Relaxed crystal structures

LiMnTaO4 (Imma), relaxed in r2SCAN+U:
{"group": "Imma", "cell": {"a": 6.016, "b": 6.172, "c": 8.738}, "sites": [["Ta", "4a", 0, 0, 0], ["Li", "4d", 0.25, 0.25, 0.75], ["Mn", "4e", 0, 0.25, 0.3582], ["O", "8h", 0, -0.0111, 0.2205], ["O", "8i", 0.2201, 0.25, -0.0002]]}

MnTa2O5F2 (C2/c), relaxed in r2SCAN+U:
{"group": "C2/c", "cell": {"a": 18.175, "b": 4.969, "c": 5.495, "beta": 94.18}, "sites": [["Mn", "4c", 0.25, 0.25, 0], ["Ta", "8f", 0.4021, 0.264, 0.6891], ["F", "8f", 0.2914, 0.1056, 0.6735], ["O", "8f", 0.3578, 0.4477, -0.0137], ["O", "8f", 0.4151, 0.0392, 0.4238], ["O", "4e", 0.5, 0.3922, 0.75]]}

Mn2ScTaO6 (R3), relaxed in r2SCAN+U:
{"group": "R3", "cell": {"a": 5.332, "c": 14.151}, "sites": [["Ta", "3a", 0, 0, 0], ["Sc", "3a", 0, 0, 0.5025], ["Mn", "3a", 0, 0, 0.282], ["Mn", "3a", 0, 0, 0.7857], ["O", "9b", 0.0445, 0.3367, 0.0676], ["O", "9b", 0.6382, 0.945, 0.5715]]}

MnTa2O6 (P-31m), relaxed in r2SCAN+U:
{"group": "P-31m", "cell": {"a": 5.224, "c": 4.606}, "sites": [["Mn", "1a", 0, 0, 0], ["Ta", "2d", "1/3", "2/3", 0.5], ["O", "6k", 0.3571, 0, 0.2703]]}

LaMn2TaO6 (P21), relaxed in r2SCAN+U:
{"group": "P2_1", "cell": {"a": 5.555, "b": 5.592, "c": 8.009, "beta": 90.05}, "sites": [["La", "2a", 0.7322, 0.055, -0.0026], ["Mn", "2a", 0.7578, 0.5142, 0.7308], ["Mn", "2a", 0.7335, 0.9886, 0.5024], ["Ta", "2a", 0.2456, 0.0112, 0.7356], ["O", "2a", 0.8447, 0.49, 0.0173], ["O", "2a", 0.6343, 0.5957, 0.4877], ["O", "2a", 0.4474, 0.2872, 0.8089], ["O", "2a", 0.0973, 0.6929, 0.6855], ["O", "2a", 0.9323, 0.1646, 0.6972], ["O", "2a", 0.5297, 0.8079, 0.8008]]}

MnTa2O5F2 (I-4m2), relaxed in r2SCAN+U:
{"group": "I-4m2", "cell": {"a": 3.859, "c": 18.793}, "sites": [["Mn", "2a", 0, 0, 0], ["Ta", "4f", 0, 0.5, 0.1495], ["F", "4f", 0, 0.5, 0.0327], ["O", "4e", 0, 0, 0.1237], ["O", "4e", 0, 0, 0.3588], ["O", "2c", 0, 0.5, 0.25]]}

Li3MnTaO5 (P-1), relaxed in r2SCAN+U:
{"group": "P-1", "cell": {"a": 5.25, "b": 8.079, "c": 5.259, "alpha": 108.14, "beta": 101.67, "gamma": 103.49}, "sites": [["Ta", "2i", -0.0107, 0.2004, 0.1058], ["Mn", "2i", -0.0052, 0.6026, 0.2959], ["Li", "2i", 0.5102, 0.8916, 0.6537], ["Li", "2i", 0.479, 0.2798, 0.8862], ["Li", "1b", 0, 0, 0.5], ["Li", "1h", 0.5, 0.5, 0.5], ["O", "2i", 0.2151, 0.0503, 0.9144], ["O", "2i", 0.2369, 0.4265, 0.1066], ["O", "2i", 0.759, 0.3287, 0.2815], ["O", "2i", 0.751, 0.1524, 0.7299], ["O", "2i", 0.2324, 0.2464, 0.4803]]}

MnTaO3F (Pmn21), relaxed in r2SCAN+U:
{"group": "Pmn2_1", "cell": {"a": 3.109, "b": 9.792, "c": 4.817}, "sites": [["Mn", "2a", 0, 0.1333, 0.5], ["Ta", "2a", 0, 0.6311, 0.4786], ["F", "2a", 0, 0.9656, 0.781], ["O", "2a", 0, 0.2935, 0.1802], ["O", "2a", 0, 0.4761, 0.8022], ["O", "2a", 0, 0.7641, 0.2103]]}

MnTaO3F (P21), relaxed in r2SCAN+U:
{"group": "P2_1", "cell": {"a": 5.784, "b": 4.86, "c": 5.584, "beta": 110.59}, "sites": [["Mn", "2a", -0.0165, 0, 0.7564], ["Ta", "2a", 0.4697, 0.9956, 0.2383], ["O", "2a", 0.1621, 0.8382, 0.1276], ["F", "2a", 0.833, 0.1879, 0.3737], ["O", "2a", 0.3773, 0.2315, 0.9289], ["O", "2a", 0.6227, 0.8076, 0.5719]]}

MnTaO3F (Pc), relaxed in r2SCAN+U:
{"group": "Pn", "cell": {"a": 4.777, "b": 5.37, "c": 5.641, "beta": 89.92}, "sites": [["Mn", "2a", 0, 0.4941, 0.83], ["Ta", "2a", 0.018, 0.9696, 0.1672], ["O", "2a", 0.2541, 0.1383, 0.3869], ["O", "2a", 0.7324, 0.8598, 0.3894], ["O", "2a", 0.1997, 0.6708, 0.1252], ["F", "2a", 0.7827, 0.3035, 0.1225]]}
